Relaxed structures from a DFT study of an O vacancy near the interface of amorphous Al2O3 on amorphous SiO2

They can include metastable forms and reference structures, such as a clean host or a free molecule. Learned potentials proposed many of the starting structures, and made any amorphous part.

A periodic cell (Al52O147Si35), relaxed in r2SCAN:
234
Lattice="11 0 0 0 11 0 0 0 24.3453" pbc="T T T"
O 2.851 6.299 0.134
Al 2.38 8.186 0.096
Al 5.253 1.031 0.181
Al 2.475 3.031 0.174
Si 7.075 7.41 0.2
Si 8.879 5.141 0.408
O 4.182 8.618 0.371
O 1.093 1.98 0.487
O 3.987 2.209 0.64
Al 5.963 4.798 0.568
O 2.347 10.139 0.665
Al 0.939 0.195 0.752
Al 10.537 2.813 0.916
O 7.626 4.34 1.137
O 6.037 6.53 1.148
O 9.414 1.568 1.182
Al 9.793 7.756 1.22
O 8.032 8.308 1.215
Al 3.846 9.912 1.624
O 2.641 4.061 1.675
O 9.511 6.032 1.656
O 1.812 7.75 1.734
O 5.083 0.165 1.757
Al 2.365 5.976 1.937
O 5.421 4.124 2.093
Al 4.032 3.113 2.279
O 10.912 3.588 2.463
O 0.629 10.787 2.485
Al 8.479 1.26 2.557
O 10.469 8.532 2.577
Al 1.268 9.068 2.817
Al 7.348 9.101 2.801
O 7.455 10.843 2.755
Al 5.394 6.754 2.882
O 5.736 8.459 2.919
Al 7.104 4.107 2.993
Al 10.274 5.188 3.023
O 7.069 2.271 3.119
Al 5.874 0.883 3.241
O 3.683 6.335 3.156
O 3.055 9.765 3.185
O 1.187 5.501 3.286
O 4.382 2.015 3.627
Al 1.179 3.637 3.746
O 8.737 4.326 3.74
Al 0.314 0.734 3.906
O 9.628 1.348 3.931
O 6.377 5.636 3.917
O 1.605 1.907 3.994
O 8.325 8.448 4.087
O 10.004 6.337 4.297
Al 10.142 8.053 4.32
O 2.779 3.971 4.475
O 0.939 8.519 4.496
Al 2.937 5.721 4.729
Al 3.852 10.216 4.673
O 5.516 10.839 4.668
Al 3.194 2.258 5.026
Al 9.43 2.462 5.289
O 10.947 3.469 5.263
Al 9.048 5.27 5.358
O 0.242 10.827 5.459
O 3.007 0.472 5.615
O 3.515 8.771 5.639
Al 6.152 5.97 5.738
O 4.346 5.677 5.784
Al 7.841 8.255 5.803
O 7.932 6.432 6.048
Al 1.82 8.302 5.964
O 8.469 3.689 6.125
O 1.953 6.567 6.132
O 6.043 7.764 6.132
O 7.947 10.087 6.118
Al 6.464 0.059 6.215
O 9.796 8.373 6.179
Al 9.665 10.489 6.415
Al 1.589 0.117 6.591
O 9.59 1.329 6.637
O 6.59 1.703 6.571
O 3.544 2.909 6.716
O 10.283 5.534 6.688
Al 4.689 8.539 6.913
Al 10.96 3.983 6.982
O 6.093 4.595 6.978
Al 7.14 3.197 7.149
Al 4.33 4.536 7.245
O 5.564 10.021 7.261
O 1.656 9.488 7.37
O 1.544 4.229 7.641
Al 9.816 6.952 7.614
O 1.274 1.45 7.682
Al 1.847 5.945 7.85
O 10.057 10.558 8.158
Al 10.519 1.356 8.308
Al 2.51 2.799 8.251
O 3.552 5.876 8.328
O 10.151 3.152 8.351
O 0.46 6.966 8.462
O 8.756 8.144 8.523
O 3.985 8.76 8.552
O 8.736 5.72 8.761
O 7.378 3.322 8.951
O 4.261 3.631 8.983
Al 2.408 9.381 9.031
Al 5.688 9.625 9.008
Al 8.909 9.745 9.21
Al 9.002 4.071 9.35
O 7.297 10.414 9.313
Al 7.749 7.017 9.423
O 6.222 7.935 9.642
O 5.035 0.136 9.726
Al 5.844 3.656 9.836
O 1.924 2.729 9.942
O 2.407 10.857 9.984
Al 3.731 5.326 10.125
O 10.83 1.061 10.16
O 1.755 5.445 10.164
Al 0.679 6.872 10.242
O 1.893 8.202 10.32
O 5.634 5.294 10.403
Al 6.657 0.658 10.519
Al 1.573 1.243 10.826
O 9.525 9.883 10.808
O 8.29 1.238 10.908
O 9.813 4.151 10.899
O 5.925 2.407 11.105
O 4.009 6.858 11.128
Al 4.019 10.829 11.123
Si 9.651 0.43 11.184
O 7.787 6.745 11.153
Al 5.867 6.969 11.246
O 10.326 7.252 11.19
Al 1.517 3.961 11.292
Si 2.939 7.974 11.628
O 3.329 4.145 11.684
O 3.705 9.313 11.875
O 5.819 10.907 11.947
O 3.08 0.972 12.088
O 0.945 2.361 12.214
O 7.619 3.967 12.231
Si 9.065 7.071 12.16
Si 9.2 4.279 12.4
Si 6.458 2.952 12.601
O 0.928 4.964 12.634
O 10.184 0.613 12.698
O 2.013 7.383 12.79
O 6.033 7.734 12.831
O 9.277 5.744 13.058
O 8.601 8.249 13.157
Si 10.789 1.981 13.336
O 5.332 3.857 13.329
Si 3.726 4.023 13.279
O 9.752 3.188 13.427
Si 6.108 0.231 13.508
O 6.881 1.675 13.506
Si 1.679 5.992 13.595
Si 3.25 1.106 13.723
Si 7.109 8.392 13.833
O 3.124 2.694 14.011
O 3.118 5.317 14.044
O 6.893 9.997 14.144
O 4.671 0.505 14.193
O 2.154 0.21 14.489
O 0.777 6.437 14.841
O 0.133 1.67 14.876
O 7.114 7.702 15.299
Si 1.1 0.634 15.651
Si 0.125 6.514 16.3
O 0.364 10.375 16.313
O 9.954 5.405 16.474
O 10.551 7.986 16.663
O 1.888 1.402 16.807
Si 7.034 7.774 16.907
O 1.278 6.268 17.388
O 5.518 7.431 17.359
O 7.501 9.281 17.388
O 7.847 6.524 17.543
Si 0.039 9.297 17.504
O 8.486 1.012 17.713
O 1.891 3.769 17.75
Si 8.964 5.387 17.766
O 3.161 8.3 17.82
O 8.389 3.85 17.939
Si 1.972 2.231 18.167
Si 8.296 10.437 18.246
Si 4.266 7.214 18.321
Si 2.016 5.244 18.367
O 3.563 5.733 18.374
O 9.805 9.854 18.411
Si 8.195 2.374 18.62
Si 2.058 8.981 18.808
O 3.394 1.936 18.883
O 9.829 5.935 19.03
O 6.663 2.11 19.137
O 2.583 10.474 19.136
O 0.824 1.765 19.24
O 7.448 10.641 19.633
O 1.229 5.21 19.797
Si 3.388 0.656 19.879
O 9.146 2.351 19.948
O 4.67 7.482 19.877
O 4.908 0.234 20.111
Si 6.415 0.817 20.111
O 2.196 8.127 20.223
Si 10.754 5.663 20.335
Si 0.858 1.323 20.821
Si 3.531 7.623 21.033
O 10.952 0.044 21.199
O 2.444 1.059 21.169
O 9.862 4.613 21.164
Si 9.662 3.05 21.326
O 10.97 6.83 21.392
O 6.619 1.299 21.618
O 0.146 2.486 21.7
O 3.348 6.241 21.858
O 4.131 8.72 22.064
O 9.911 8.967 22.168
O 8.57 2.796 22.49
Si 10.108 10.523 22.509
Si 0 7.854 22.628
O 8.656 0.203 22.726
Si 7.673 1.481 22.821
O 1.514 8.302 22.953
O 2.51 4.044 23.151
Si 3.425 5.364 23.217
Si 4.967 9.15 23.348
O 6.391 8.345 23.45
O 5.033 10.725 23.433
O 4.957 4.912 23.553
O 7.984 6.22 23.868
O 10.891 10.629 23.894
O 10.455 7.333 24.061
O 6.793 1.723 24.158
O 10.023 4.171 24.266

A periodic cell (Al52O147Si35), relaxed in r2SCAN:
234
Lattice="11 0 0 0 11 0 0 0 24.3453" pbc="T T T"
Al 2.349 8.456 0.035
Al 5.337 1.029 0.11
Al 2.464 2.936 0.12
O 2.839 6.387 0.193
Si 7.063 7.452 0.218
O 1.004 1.979 0.347
Si 8.844 5.19 0.406
O 4.15 8.757 0.365
O 4.055 2.196 0.474
Al 5.936 4.859 0.568
O 2.333 10.342 0.582
Al 0.812 0.243 0.749
Al 10.474 2.832 0.837
O 7.591 4.376 1.114
O 9.428 1.533 1.18
O 6.019 6.581 1.17
Al 9.795 7.791 1.223
O 8.033 8.355 1.211
Al 3.782 10.066 1.603
O 5.103 0.232 1.724
O 9.469 6.074 1.653
O 1.831 8.044 1.688
O 2.599 3.703 1.755
Al 2.344 6.362 1.926
O 5.386 4.138 2.061
Al 4.136 2.96 2.163
O 10.87 3.553 2.401
O 0.571 10.884 2.502
Al 8.48 1.283 2.568
O 10.474 8.545 2.598
Al 7.375 9.112 2.829
O 7.461 10.856 2.782
O 1.139 5.555 2.899
Al 5.395 6.803 2.916
Al 1.214 9.217 2.876
Al 7.09 4.134 2.983
Al 10.275 5.168 2.973
O 5.766 8.488 2.965
O 7.05 2.295 3.074
Al 1.48 3.705 3.176
O 3.646 6.463 3.184
O 3.028 9.911 3.178
Al 5.894 0.887 3.256
O 4.384 2.018 3.627
O 8.716 4.407 3.678
Al 0.288 0.896 3.924
O 1.628 2.014 3.878
O 6.325 5.629 3.92
O 9.562 1.367 3.977
O 8.353 8.386 4.078
O 10.149 6.268 4.329
Al 10.166 7.998 4.329
O 2.712 4.096 4.43
O 0.95 8.557 4.51
Al 3.835 10.304 4.684
O 5.519 10.857 4.68
Al 3.014 5.771 4.784
Al 3.117 2.361 4.985
Al 9.105 5.19 5.343
Al 9.386 2.36 5.436
O 10.859 3.289 5.436
O 0.223 10.907 5.455
O 2.963 0.551 5.599
O 3.535 8.815 5.611
O 4.384 5.708 5.829
Al 6.197 5.943 5.759
Al 7.861 8.217 5.795
O 7.977 6.389 6.008
Al 1.847 8.34 5.967
O 8.356 3.648 6.061
O 1.974 6.599 6.125
O 7.95 10.042 6.103
Al 6.481 0.04 6.227
O 6.078 7.735 6.152
O 9.813 8.35 6.18
Al 9.672 10.419 6.448
Al 1.571 0.16 6.591
O 6.54 1.678 6.614
O 3.496 2.975 6.686
O 10.276 5.474 6.726
O 9.466 1.222 6.764
Al 4.705 8.532 6.887
Al 10.96 3.921 7.041
O 6.085 4.601 7.029
Al 7.1 3.176 7.17
Al 4.324 4.545 7.278
O 5.579 10.001 7.264
O 1.67 9.518 7.353
Al 9.799 6.899 7.627
O 1.25 1.454 7.719
O 1.525 4.237 7.705
Al 1.828 5.949 7.836
O 10.113 10.464 8.191
Al 2.498 2.808 8.268
Al 10.492 1.301 8.352
O 10.113 3.099 8.392
O 3.525 5.864 8.35
O 0.451 6.958 8.467
O 8.741 8.104 8.524
O 3.979 8.739 8.524
O 8.713 5.682 8.777
O 7.351 3.295 8.974
O 4.242 3.601 8.982
Al 2.414 9.383 9.019
Al 5.696 9.596 9.006
Al 8.921 9.697 9.232
O 7.31 10.382 9.318
Al 8.978 4.034 9.378
Al 7.732 6.985 9.433
O 5.043 0.104 9.728
O 6.21 7.911 9.653
Al 5.817 3.633 9.851
O 1.909 2.722 9.963
O 2.417 10.851 9.983
Al 3.701 5.322 10.149
O 10.825 1.017 10.192
O 1.742 5.444 10.214
Al 0.673 6.87 10.249
O 1.888 8.204 10.311
O 5.607 5.273 10.416
Al 6.661 0.629 10.52
Al 1.572 1.228 10.835
O 9.505 9.85 10.844
O 8.287 1.215 10.921
O 9.808 4.131 10.919
O 5.911 2.384 11.118
O 4 6.857 11.135
Al 4.02 10.815 11.124
Si 9.64 0.397 11.216
O 7.774 6.723 11.165
O 10.313 7.233 11.197
Al 1.5 3.946 11.313
Al 5.854 6.951 11.258
Si 2.925 7.971 11.626
O 3.32 4.132 11.697
O 3.687 9.309 11.89
O 5.819 10.886 11.952
O 3.087 0.971 12.082
O 0.934 2.334 12.231
O 7.611 3.947 12.239
Si 9.054 7.051 12.17
Si 9.191 4.26 12.418
Si 6.45 2.931 12.61
O 10.164 0.592 12.732
O 0.918 4.927 12.675
O 1.991 7.362 12.772
O 6.02 7.715 12.844
O 9.267 5.727 13.071
O 8.588 8.226 13.172
O 5.326 3.839 13.34
Si 3.721 4.012 13.289
Si 10.778 1.963 13.354
O 9.739 3.168 13.447
Si 6.101 0.213 13.514
O 6.876 1.656 13.516
Si 1.679 5.979 13.6
Si 3.246 1.096 13.717
Si 7.096 8.374 13.845
O 3.117 2.682 14.021
O 3.122 5.314 14.05
O 4.662 0.491 14.195
O 6.882 9.978 14.155
O 2.142 0.193 14.464
O 0.788 6.451 14.843
O 0.134 1.665 14.896
O 7.095 7.689 15.315
Si 1.11 0.619 15.644
Si 0.144 6.506 16.303
O 0.371 10.367 16.314
O 9.969 5.402 16.468
O 10.572 7.975 16.681
O 1.933 1.369 16.79
Si 7.041 7.763 16.923
O 1.3 6.234 17.381
O 5.536 7.418 17.409
O 7.518 9.27 17.397
O 7.863 6.514 17.549
Si 0.057 9.293 17.508
O 8.51 0.998 17.688
O 1.888 3.73 17.76
Si 8.988 5.387 17.765
O 3.164 8.258 17.827
O 8.428 3.846 17.939
Si 1.998 2.188 18.157
Si 8.319 10.431 18.241
Si 4.27 7.181 18.346
Si 2.03 5.21 18.364
O 3.579 5.694 18.38
O 9.825 9.847 18.42
Si 8.227 2.361 18.594
Si 2.073 8.971 18.801
O 3.424 1.919 18.878
O 9.859 5.954 19.021
O 6.691 2.111 19.102
O 2.646 10.447 19.128
O 0.858 1.674 19.219
O 7.481 10.651 19.632
O 1.243 5.188 19.794
Si 3.43 0.638 19.873
O 9.182 2.311 19.921
O 4.64 7.452 19.912
O 4.951 0.234 20.117
Si 6.45 0.833 20.096
O 2.171 8.13 20.224
Si 10.77 5.645 20.327
Si 0.902 1.294 20.816
O 9.843 4.592 21.117
Si 3.492 7.627 21.053
O 2.486 1.031 21.166
O 10.987 0.046 21.273
Si 9.718 3.024 21.283
O 0.004 6.768 21.428
O 6.661 1.362 21.588
O 0.228 2.519 21.629
O 3.273 6.271 21.905
O 4.098 8.734 22.075
O 9.9 8.922 22.105
O 8.691 2.72 22.488
Si 10.088 10.463 22.515
Si 10.995 7.84 22.618
O 8.628 0.129 22.689
Si 7.724 1.459 22.792
O 1.494 8.37 22.904
O 2.451 4.112 23.239
Si 3.373 5.423 23.28
Si 4.973 9.188 23.325
O 5.109 10.755 23.342
O 6.367 8.354 23.451
O 4.912 4.978 23.57
O 7.959 6.271 23.863
O 10.795 10.501 23.952
O 6.878 1.718 24.14
O 10.48 7.359 24.073
O 9.967 4.216 24.233

A periodic cell (Al52O147Si35, charge +1, net moment 1 μB), relaxed in r2SCAN:
234
Lattice="11 0 0 0 11 0 0 0 24.3453" pbc="T T T"
Al 5.349 0.998 0.143
Al 2.376 8.431 0.056
Al 2.499 2.918 0.151
O 2.863 6.349 0.198
Si 7.115 7.425 0.237
O 1.046 1.958 0.365
Si 8.882 5.152 0.409
O 4.185 8.712 0.368
O 4.083 2.177 0.507
Al 5.974 4.832 0.584
O 2.376 10.3 0.596
Al 0.865 0.221 0.755
Al 10.512 2.807 0.849
O 7.628 4.349 1.12
O 9.452 1.515 1.171
O 6.061 6.554 1.173
Al 9.833 7.76 1.244
O 8.079 8.325 1.232
O 9.53 6.037 1.642
Al 3.827 10.013 1.632
O 5.132 0.193 1.741
O 1.863 8.007 1.7
O 2.633 3.709 1.769
Al 2.377 6.323 1.942
O 5.423 4.124 2.078
Al 4.165 2.958 2.194
O 10.909 3.537 2.402
O 0.608 10.86 2.5
Al 8.514 1.266 2.57
O 10.509 8.529 2.607
Al 7.403 9.099 2.838
O 7.494 10.84 2.782
O 1.174 5.535 2.935
Al 5.431 6.784 2.923
O 5.788 8.475 2.945
Al 1.249 9.191 2.888
Al 7.126 4.115 3
Al 10.311 5.146 2.989
O 7.085 2.277 3.08
Al 1.51 3.685 3.201
O 3.684 6.439 3.185
O 3.057 9.88 3.196
Al 5.929 0.868 3.267
O 4.423 1.997 3.639
O 8.754 4.385 3.685
Al 0.327 0.873 3.924
O 1.667 1.992 3.884
O 6.369 5.619 3.927
O 9.605 1.356 3.97
O 8.379 8.377 4.088
O 10.166 6.262 4.327
Al 10.194 7.99 4.341
O 2.762 4.071 4.435
O 0.978 8.541 4.52
Al 3.87 10.285 4.699
O 5.555 10.833 4.685
Al 3.046 5.753 4.787
Al 3.16 2.34 4.998
Al 9.425 2.362 5.422
O 10.896 3.301 5.418
Al 9.135 5.186 5.351
O 0.26 10.893 5.457
O 3.002 0.537 5.61
O 3.568 8.799 5.625
O 4.42 5.697 5.828
Al 6.232 5.936 5.768
Al 7.892 8.212 5.806
O 8.011 6.385 6.021
Al 1.879 8.326 5.974
O 8.394 3.642 6.066
O 2.006 6.584 6.119
O 7.985 10.037 6.111
Al 6.515 0.032 6.232
O 6.11 7.728 6.159
O 9.845 8.342 6.186
Al 9.706 10.418 6.447
Al 1.604 0.148 6.596
O 6.571 1.671 6.613
O 3.538 2.962 6.695
O 10.314 5.472 6.728
O 9.509 1.225 6.751
Al 4.738 8.52 6.901
Al 10.999 3.919 7.032
O 6.122 4.595 7.037
Al 7.135 3.167 7.17
Al 4.36 4.541 7.278
O 5.61 9.993 7.266
O 1.701 9.508 7.359
Al 9.834 6.9 7.622
O 1.286 1.448 7.719
O 1.563 4.231 7.7
Al 1.863 5.944 7.829
O 10.145 10.468 8.191
Al 10.525 1.302 8.343
Al 2.533 2.803 8.262
O 3.56 5.872 8.344
O 10.152 3.099 8.386
O 0.489 6.959 8.461
O 8.778 8.106 8.525
O 4.014 8.74 8.539
O 8.748 5.684 8.776
O 7.39 3.29 8.974
O 4.275 3.615 8.99
Al 2.445 9.379 9.02
Al 5.73 9.601 9.006
Al 8.954 9.699 9.23
O 7.345 10.387 9.318
Al 9.016 4.034 9.367
Al 7.766 6.985 9.426
O 6.246 7.914 9.649
O 5.079 0.111 9.726
Al 5.857 3.641 9.846
O 1.949 2.724 9.958
O 2.451 10.848 9.987
Al 3.742 5.329 10.136
O 10.858 1.019 10.191
O 1.781 5.447 10.213
Al 0.709 6.872 10.237
O 1.92 8.206 10.321
O 5.647 5.282 10.413
Al 6.697 0.637 10.512
Al 1.604 1.23 10.819
O 9.535 9.852 10.846
O 8.321 1.223 10.925
O 9.843 4.143 10.912
O 5.947 2.392 11.118
O 4.033 6.861 11.139
Al 4.052 10.815 11.115
Si 9.672 0.4 11.209
O 7.814 6.738 11.163
Al 5.887 6.959 11.245
O 10.361 7.242 11.201
Al 1.543 3.951 11.3
Si 2.961 7.978 11.629
O 3.36 4.137 11.7
O 3.718 9.318 11.902
O 5.862 10.889 11.949
O 3.134 0.983 12.076
O 0.973 2.341 12.22
O 7.64 3.969 12.234
Si 9.095 7.063 12.161
Si 9.22 4.28 12.404
Si 6.489 2.941 12.603
O 10.196 0.601 12.731
O 0.96 4.926 12.671
O 2.036 7.374 12.794
O 6.054 7.734 12.83
O 9.307 5.741 13.07
O 8.632 8.236 13.175
Si 10.803 1.986 13.319
O 5.366 3.839 13.349
Si 3.764 4.018 13.286
O 9.766 3.187 13.437
Si 6.152 0.226 13.503
O 6.925 1.668 13.512
Si 1.726 5.976 13.584
Si 3.308 1.113 13.699
Si 7.132 8.391 13.819
O 3.155 2.69 14.027
O 3.162 5.315 14.059
O 4.715 0.504 14.196
O 6.929 9.991 14.158
O 2.204 0.212 14.467
O 0.825 6.425 14.845
O 0.167 1.704 14.873
O 7.12 7.696 15.294
Si 1.158 0.679 15.592
O 0.394 10.382 16.22
Si 0.146 6.468 16.272
O 9.964 5.391 16.478
O 10.527 7.961 16.602
O 1.904 1.361 16.82
Si 7.035 7.766 16.889
Si 10.842 9.353 17.284
O 1.264 6.315 17.414
O 5.527 7.397 17.367
O 7.482 9.288 17.375
O 7.875 6.553 17.551
O 8.452 1.031 17.69
O 1.812 3.773 17.696
Si 8.979 5.404 17.778
O 3.198 8.278 17.84
O 8.389 3.878 17.954
Si 1.946 2.245 18.145
Si 8.229 10.473 18.221
Si 1.988 5.23 18.346
O 3.55 5.682 18.331
Si 4.295 7.128 18.327
O 9.777 9.888 18.338
Si 8.187 2.397 18.613
O 3.379 2.002 18.867
Si 2.274 8.993 18.923
O 9.862 5.977 19.021
O 6.658 2.136 19.133
O 2.592 10.528 19.101
O 0.823 1.744 19.223
O 7.423 10.655 19.621
O 1.238 5.193 19.788
Si 3.398 0.74 19.875
O 9.156 2.336 19.923
O 4.663 7.393 19.888
O 4.9 0.272 20.087
Si 6.413 0.85 20.115
Si 10.765 5.663 20.337
O 2.256 8.155 20.289
Si 0.86 1.339 20.817
O 9.827 4.619 21.116
Si 3.586 7.569 21.102
O 10.993 0.045 21.212
O 2.453 1.093 21.159
Si 9.665 3.055 21.299
O 0.038 6.792 21.418
O 6.63 1.319 21.615
O 0.163 2.523 21.661
O 3.32 6.216 21.91
O 4.212 8.688 22.068
O 9.947 8.937 22.094
O 8.6 2.775 22.467
Si 10.124 10.482 22.496
Si 0.037 7.855 22.627
O 8.676 0.174 22.656
Si 7.715 1.46 22.804
O 1.553 8.351 22.897
O 2.49 4.068 23.24
Si 3.41 5.378 23.306
Si 5.03 9.163 23.359
O 5.12 10.733 23.357
O 6.432 8.35 23.478
O 4.952 4.946 23.581
O 8.01 6.249 23.87
O 10.866 10.533 23.906
O 10.523 7.386 24.078
O 6.888 1.687 24.161
O 9.997 4.174 24.218

A periodic cell (Al52O147Si35, charge +2), relaxed in r2SCAN:
234
Lattice="11 0 0 0 11 0 0 0 24.3453" pbc="T T T"
Al 2.421 8.38 0.109
Al 5.313 0.903 0.203
Al 2.526 2.863 0.218
O 2.888 6.215 0.219
Si 7.186 7.348 0.257
O 4.251 8.536 0.34
O 1.098 1.879 0.424
Si 8.937 5.07 0.421
O 4.088 2.113 0.595
Al 6.029 4.748 0.603
O 2.522 10.165 0.695
Al 1.041 0.131 0.807
Al 10.547 2.73 0.87
O 7.679 4.285 1.15
O 9.415 1.5 1.158
O 6.106 6.483 1.164
Al 9.878 7.699 1.272
O 8.12 8.241 1.277
O 9.613 5.96 1.635
O 1.877 7.886 1.722
O 5.169 0.096 1.787
O 2.651 3.719 1.807
Al 4.051 9.727 1.775
Al 2.39 6.19 1.956
O 5.457 4.087 2.11
Al 4.178 2.944 2.255
O 10.945 3.502 2.401
O 0.688 10.794 2.526
Al 8.524 1.235 2.577
O 10.531 8.502 2.623
O 5.694 8.501 2.77
Al 7.383 9.075 2.812
O 7.515 10.806 2.796
Al 5.432 6.746 2.887
Al 1.306 9.109 2.911
Al 7.15 4.078 3.023
Al 10.336 5.092 3.032
O 7.103 2.239 3.122
O 1.205 5.484 3.052
O 3.706 6.384 3.178
Al 5.944 0.828 3.292
Al 1.514 3.632 3.269
O 3.104 9.746 3.255
O 4.449 1.949 3.67
O 8.776 4.328 3.712
Al 0.357 0.809 3.928
O 1.685 1.943 3.922
O 6.404 5.64 3.915
O 9.648 1.334 3.952
O 8.323 8.351 4.081
O 10.126 6.259 4.316
Al 10.181 7.983 4.345
O 2.817 4.013 4.451
O 0.976 8.503 4.547
O 5.566 10.771 4.694
Al 3.027 5.718 4.783
Al 3.876 10.235 4.751
Al 3.197 2.294 5.027
Al 9.445 2.394 5.366
O 10.908 3.365 5.361
Al 9.127 5.193 5.367
O 0.271 10.859 5.467
O 3.02 0.502 5.642
O 3.562 8.764 5.689
O 4.421 5.684 5.806
Al 6.229 5.94 5.76
Al 7.881 8.216 5.812
O 8.003 6.389 6.034
Al 1.87 8.292 6.004
O 8.409 3.642 6.079
O 1.999 6.549 6.129
O 7.988 10.042 6.113
Al 6.514 0.019 6.239
O 6.099 7.729 6.157
O 9.827 8.342 6.177
Al 9.704 10.441 6.437
Al 1.606 0.124 6.61
O 6.562 1.663 6.599
O 9.538 1.256 6.705
O 3.572 2.936 6.713
O 10.313 5.49 6.731
Al 0.015 3.941 6.998
O 6.125 4.591 7.022
Al 4.739 8.495 6.955
Al 7.131 3.157 7.151
Al 4.365 4.549 7.265
O 5.615 9.982 7.28
O 1.685 9.492 7.384
Al 9.827 6.925 7.61
O 1.289 1.45 7.706
O 1.584 4.231 7.67
Al 1.868 5.942 7.855
Al 2.54 2.8 8.236
O 10.126 10.506 8.185
Al 10.523 1.331 8.313
O 3.585 5.916 8.318
O 10.167 3.126 8.361
O 0.485 6.981 8.451
O 8.783 8.14 8.527
O 4.013 8.774 8.586
O 8.727 5.716 8.753
O 7.391 3.293 8.958
O 4.282 3.668 8.996
Al 2.434 9.392 9.035
Al 5.725 9.643 9.02
Al 8.949 9.732 9.233
Al 9.009 4.064 9.315
O 7.341 10.426 9.336
Al 7.758 7.019 9.407
O 6.239 7.947 9.632
O 5.073 0.158 9.733
Al 5.871 3.68 9.833
O 1.971 2.74 9.928
O 2.441 10.869 9.992
Al 3.768 5.362 10.099
O 1.794 5.474 10.141
O 10.847 1.058 10.176
Al 0.702 6.895 10.22
O 1.91 8.225 10.338
O 5.666 5.328 10.395
Al 6.691 0.683 10.516
Al 1.593 1.259 10.79
O 9.796 4.202 10.872
O 9.533 9.893 10.852
O 8.313 1.262 10.956
O 5.937 2.439 11.12
O 4.025 6.882 11.142
Al 4.038 10.845 11.111
Si 9.67 0.442 11.206
Al 1.566 3.986 11.238
O 7.816 6.804 11.151
Al 5.882 7.002 11.219
O 10.373 7.292 11.201
Si 2.958 8.005 11.636
O 3.358 4.176 11.688
O 3.714 9.347 11.905
O 5.855 10.932 11.956
O 3.12 1.008 12.082
Si 9.096 7.122 12.143
O 0.974 2.414 12.162
O 7.596 4.05 12.229
Si 9.178 4.35 12.357
Si 6.468 2.999 12.601
O 0.94 4.985 12.574
O 10.223 0.663 12.725
O 2.04 7.419 12.825
O 6.044 7.807 12.793
O 9.293 5.798 13.053
Si 10.798 2.09 13.247
O 8.636 8.289 13.178
Si 3.741 4.053 13.277
O 9.728 3.25 13.379
O 5.342 3.886 13.36
Si 6.151 0.283 13.5
O 6.91 1.731 13.518
Si 1.688 5.995 13.538
Si 3.314 1.15 13.696
Si 7.12 8.454 13.776
O 3.143 2.722 14.026
O 3.1 5.328 14.06
O 4.714 0.537 14.208
O 6.949 10.052 14.157
O 2.214 0.266 14.499
O 0.216 1.895 14.803
O 0.709 6.369 14.778
O 7.082 7.739 15.253
Si 1.067 0.752 15.492
O 0.128 10.424 15.801
Si 10.972 6.448 16.162
O 10.309 7.97 16.356
O 9.765 5.429 16.467
Si 10.279 9.479 16.678
Si 6.86 7.822 16.825
O 1.599 1.22 16.917
O 5.35 7.348 17.217
O 1.06 6.378 17.347
O 7.161 9.398 17.292
O 8.174 1.183 17.649
O 1.592 3.774 17.585
O 7.752 6.709 17.586
Si 8.817 5.513 17.799
O 9.511 10.011 17.939
O 8.175 4.012 18.006
O 3.143 8.332 17.951
Si 1.746 2.268 18.117
Si 7.942 10.602 18.087
Si 1.777 5.241 18.236
O 3.353 5.665 18.189
Si 4.195 7.033 18.252
Si 8.009 2.523 18.653
O 3.23 2.066 18.766
O 9.736 6.076 19.016
Si 2.675 9.071 19.249
O 0.702 1.837 19.284
O 6.523 2.245 19.276
O 2.498 10.606 19.254
O 7.265 10.703 19.549
O 1.09 5.207 19.704
O 4.657 7.211 19.805
Si 3.305 0.937 19.909
O 9.05 2.423 19.902
O 4.78 0.4 20.119
Si 6.325 0.898 20.177
Si 10.653 5.727 20.322
O 2.407 8.159 20.486
Si 0.781 1.477 20.885
O 9.691 4.706 21.104
O 2.402 1.348 21.184
Si 3.745 7.397 21.16
O 0.065 0.107 21.293
Si 9.514 3.142 21.309
O 0.039 6.838 21.388
O 6.625 1.166 21.695
O 0.001 2.612 21.705
O 3.393 6.065 21.928
O 4.457 8.523 22.027
O 10.018 8.992 22.119
O 8.415 2.855 22.443
Si 0.068 7.864 22.648
Si 10.207 10.521 22.578
O 8.79 0.275 22.74
Si 7.702 1.456 22.874
O 1.606 8.284 22.945
O 2.533 3.945 23.248
Si 3.455 5.248 23.352
Si 5.119 9.07 23.387
O 5.099 10.642 23.392
O 6.559 8.336 23.521
O 5.001 4.83 23.602
O 8.063 6.168 23.882
O 10.985 10.503 23.965
O 10.515 7.374 24.071
O 6.843 1.631 24.212
O 10.031 4.081 24.202
